Relaxed structures: P4/mcc TaTe4(100) on P21/c MoO2(010)

3 cells of TaTe4(100) on 5 of MoO2(010), with [011] along [201]; the film is strained by +2.1% and −2.2% in the plane and −0.2% along its normal. The learned potential PET-MAD placed the film on the substrate, for up to three pairs of terminations. DFT then relaxed up to 6 Å on each side of the interface, with the rest of the substrate held and the rest of the film rigid, and the same atoms of each slab alone.

The interface (50 Mo, 100 O, 12 Ta and 48 Te atoms), relaxed in r2SCAN+rVV10:
210
Lattice="-8.2324 4.8711 0 -11.2041 -9.7422 0 0 0 40.32" pbc="T T F"
O -19.275 -4.861 7.423
O -13.741 -4.861 7.423
O -8.208 -4.861 7.423
O -10.906 0.01 7.423
O -5.372 0.01 7.423
O -12.059 -7.04 7.716
O -14.758 -2.168 7.716
O -9.224 -2.168 7.716
O -3.69 -2.168 7.716
O -6.389 2.703 7.716
Mo -11.833 -8.647 8.769
Mo -14.531 -3.776 8.769
Mo -8.997 -3.776 8.769
Mo -11.696 1.095 8.769
Mo -6.162 1.095 8.769
Mo -13.171 -5.977 8.866
Mo -7.637 -5.977 8.866
Mo -10.336 -1.106 8.866
Mo -4.802 -1.106 8.866
Mo -7.501 3.765 8.866
O -13.503 -7.804 9.635
O -16.201 -2.933 9.635
O -10.668 -2.933 9.635
O -5.134 -2.933 9.635
O -7.832 1.938 9.635
O -14.912 -5.506 9.7
O -9.378 -5.506 9.7
O -12.076 -0.635 9.7
O -6.543 -0.635 9.7
O -1.009 -0.635 9.7
O -10.751 -7.91 10.092
O -13.45 -3.039 10.092
O -7.916 -3.039 10.092
O -10.615 1.832 10.092
O -5.081 1.832 10.092
O -17.537 -5.31 10.163
O -12.004 -5.31 10.163
O -6.47 -5.31 10.163
O -9.168 -0.439 10.163
O -3.635 -0.439 10.163
Mo -15.984 -6.263 11.246
Mo -10.45 -6.263 11.246
Mo -17.376 -3.488 11.185
Mo -11.842 -3.488 11.185
Mo -6.308 -3.488 11.185
Mo -13.149 -1.392 11.246
Mo -7.615 -1.392 11.246
Mo -2.081 -1.392 11.246
Mo -9.007 1.383 11.185
Mo -3.473 1.383 11.185
O -15.801 -4.432 12.126
O -10.267 -4.432 12.126
O -12.966 0.439 12.126
O -7.432 0.439 12.126
O -1.898 0.44 12.126
O -14.352 -6.707 12.24
O -8.818 -6.707 12.24
O -11.517 -1.836 12.24
O -5.983 -1.836 12.24
O -8.682 3.035 12.24
O -18.48 -4.286 12.546
O -12.946 -4.286 12.546
O -7.413 -4.286 12.546
O -10.111 0.585 12.546
O -4.577 0.585 12.546
O -11.696 -6.868 12.633
O -14.395 -1.997 12.633
O -8.861 -1.997 12.633
O -3.327 -1.997 12.633
O -6.026 2.874 12.633
Mo -11.873 -8.703 13.587
Mo -14.572 -3.832 13.587
Mo -9.038 -3.832 13.587
Mo -11.737 1.039 13.587
Mo -6.203 1.039 13.587
Mo -13.234 -5.91 13.663
Mo -7.7 -5.91 13.663
Mo -10.399 -1.039 13.663
Mo -4.865 -1.039 13.663
Mo -7.563 3.832 13.663
O -13.435 -7.759 14.584
O -16.137 -2.888 14.587
O -10.605 -2.889 14.601
O -5.066 -2.889 14.601
O -7.762 1.984 14.592
O -14.887 -5.48 14.661
O -9.352 -5.477 14.669
O -12.046 -0.606 14.682
O -6.511 -0.606 14.676
O -0.98 -0.607 14.665
O -10.784 -7.921 15.037
O -13.482 -3.052 15.045
O -7.939 -3.058 15.039
O -10.636 1.811 15.03
O -5.106 1.816 15.028
O -17.557 -5.331 15.15
O -9.18 -0.464 15.148
O -3.647 -0.463 15.143
O -12.027 -5.33 15.16
O -6.487 -5.332 15.16
Mo -15.932 -6.261 16.043
Mo -17.365 -3.478 16.002
Mo -11.834 -3.48 16.022
Mo -6.294 -3.485 16.023
Mo -2.026 -1.397 16.046
Mo -8.989 1.383 16.005
Mo -3.457 1.387 15.994
Mo -10.401 -6.256 16.058
Mo -13.1 -1.388 16.074
Mo -7.562 -1.395 16.061
O -15.767 -4.372 17.024
O -1.861 0.491 17.037
O -14.266 -6.702 17.092
O -8.733 -6.693 17.103
O -10.244 -4.372 17.065
O -11.446 -1.834 17.141
O -5.909 -1.833 17.138
O -12.936 0.502 17.084
O -7.399 0.495 17.057
O -8.604 3.038 17.118
O -4.467 0.668 17.643
O -11.443 -6.762 17.736
O -18.361 -4.206 17.663
O -12.849 -4.215 17.699
O -7.315 -4.202 17.693
O -14.156 -1.885 17.75
O -8.615 -1.879 17.726
O -3.073 -1.88 17.703
O -10.006 0.656 17.666
O -5.769 3.002 17.721
Mo -11.923 -8.568 18.345
Mo -6.239 1.186 18.346
Mo -13.191 -6.062 18.429
Mo -7.659 -6.05 18.442
Mo -14.643 -3.712 18.353
Mo -9.09 -3.692 18.377
Mo -10.333 -1.179 18.448
Mo -4.784 -1.162 18.424
Mo -11.763 1.187 18.378
Mo -7.5 3.701 18.422
O -12.921 -7.576 19.66
O -14.285 -5.055 19.689
O -8.673 -5.006 19.725
O -15.658 -2.68 19.657
O -9.986 -2.617 19.723
O -4.387 -2.558 19.723
O -11.286 -0.095 19.743
O -5.743 -0.051 19.717
O -0.218 -0.082 19.736
O -7.198 2.237 19.697
Te -11.419 -5.865 21.895
Te -5.254 -4.48 21.894
Te -13.617 -3.001 21.934
Te -7.403 -1.565 21.904
Te -1.163 0.049 22.25
Te -6.465 2.216 22.27
Te -13.947 -6.504 22.797
Te -4.876 -0.964 22.824
Te -7.856 -5.195 23.131
Te -10.992 -2.266 23.132
Te -17.458 -3.967 23.25
Te -9.613 1.372 23.252
Ta -12.568 -4.404 24.141
Ta -6.274 -3.068 24.129
Ta -11.695 -7.562 24.164
Ta -13.541 -1.298 24.185
Ta -7.14 0.098 24.18
Ta -7.936 3.578 24.268
Te -2.277 -0.072 24.781
Te -5.36 2.362 24.802
Te -10.05 -5.495 25.145
Te -15.178 -3.507 25.082
Te -8.796 -1.973 25.141
Te -11.907 0.91 25.072
Te -13.128 -6.361 26.27
Te -6.669 -4.825 26.336
Te -18.637 -4.273 26.317
Te -12.182 -2.633 26.34
Te -5.719 -1.111 26.278
Te -8.449 1.686 26.318
Te -11.239 -5.894 28.457
Te -14.102 -3.178 28.456
Te -7.623 -1.554 28.456
Te -1.144 0.07 28.456
Te -12.992 0.601 28.457
Te -6.514 2.224 28.457
Te -14.347 -6.721 29.707
Te -7.868 -5.098 29.707
Te -17.469 -3.969 29.704
Te -10.99 -2.345 29.704
Te -4.511 -0.722 29.704
Te -9.621 1.397 29.707
Ta -11.793 -7.782 30.569
Ta -12.669 -4.533 30.564
Ta -6.19 -2.91 30.564
Ta -13.546 -1.287 30.569
Ta -7.067 0.337 30.569
Ta -7.943 3.585 30.564
Te -10.189 -5.623 31.662
Te -15.151 -3.447 31.662
Te -8.672 -1.824 31.662
Te -2.194 -0.2 31.662
Te -11.943 0.872 31.662
Te -5.464 2.496 31.662
Te -10.766 -9.252 32.781
Te -12.817 -6.315 32.785
Te -6.338 -4.691 32.785
Te -12.519 -2.757 32.781
Te -6.04 -1.134 32.781
Te -8.092 1.803 32.785

The strained slab of P4/mcc TaTe4(100) alone (12 Ta and 48 Te atoms), relaxed in r2SCAN+rVV10:
60
Lattice="-8.2324 4.8711 0 -11.2041 -9.7422 0 0 0 24" pbc="T T F"
Te -11.796 -5.924 6.528
Te -5.317 -4.3 6.529
Te -13.844 -2.985 6.528
Te -7.366 -1.36 6.529
Te -0.887 0.263 6.528
Te -7.071 2.196 6.527
Te -14.438 -6.616 7.686
Te -7.959 -4.992 7.686
Te -17.681 -3.916 7.685
Te -11.202 -2.292 7.686
Te -4.724 -0.668 7.686
Te -9.714 1.504 7.686
Ta -11.943 -7.701 8.746
Ta -12.82 -4.455 8.745
Ta -6.341 -2.83 8.745
Ta -13.696 -1.207 8.746
Ta -7.219 0.42 8.746
Ta -8.095 3.664 8.745
Te -10.263 -5.513 9.646
Te -15.377 -3.395 9.646
Te -8.898 -1.77 9.646
Te -2.419 -0.147 9.646
Te -12.017 0.982 9.646
Te -5.537 2.606 9.646
Te -10.574 -9.075 10.885
Te -13.312 -6.328 10.886
Te -6.832 -4.704 10.886
Te -12.328 -2.581 10.885
Te -5.849 -0.956 10.885
Te -8.587 1.791 10.886
Te -11.387 -5.815 13.03
Te -4.909 -4.191 13.03
Te -14.251 -3.098 13.029
Te -7.772 -1.475 13.029
Te -1.293 0.149 13.029
Te -6.662 2.303 13.03
Te -14.496 -6.642 14.28
Te -8.017 -5.019 14.28
Te -17.618 -3.89 14.277
Te -11.139 -2.266 14.277
Te -4.66 -0.643 14.277
Te -9.77 1.476 14.28
Ta -11.941 -7.703 15.142
Ta -12.817 -4.454 15.138
Ta -6.339 -2.831 15.138
Ta -13.695 -1.208 15.142
Ta -7.216 0.416 15.142
Ta -8.092 3.664 15.138
Te -10.338 -5.543 16.235
Te -15.3 -3.368 16.235
Te -8.821 -1.745 16.235
Te -2.342 -0.121 16.235
Te -12.091 0.951 16.235
Te -5.612 2.575 16.235
Te -10.914 -9.173 17.354
Te -12.966 -6.236 17.358
Te -6.487 -4.612 17.358
Te -12.668 -2.678 17.354
Te -6.189 -1.055 17.354
Te -8.241 1.882 17.358
